Relaxed crystal structures

VN (I4/mmm), relaxed in r2SCANh:
{"group": "I4/mmm", "cell": {"a": 3, "c": 4.055}, "sites": [["V", "2a", 0, 0, 0], ["N", "2b", 0, 0, 0.5]]}

Hf3InN (Cmcm), relaxed in r2SCANh:
{"group": "Cmcm", "cell": {"a": 3.32, "b": 11.755, "c": 9.055}, "sites": [["Hf", "4c", 0, 0.0351, 0.25], ["Hf", "8f", 0, 0.3781, 0.0358], ["In", "4c", 0, 0.747, 0.25], ["N", "4a", 0, 0, 0]]}
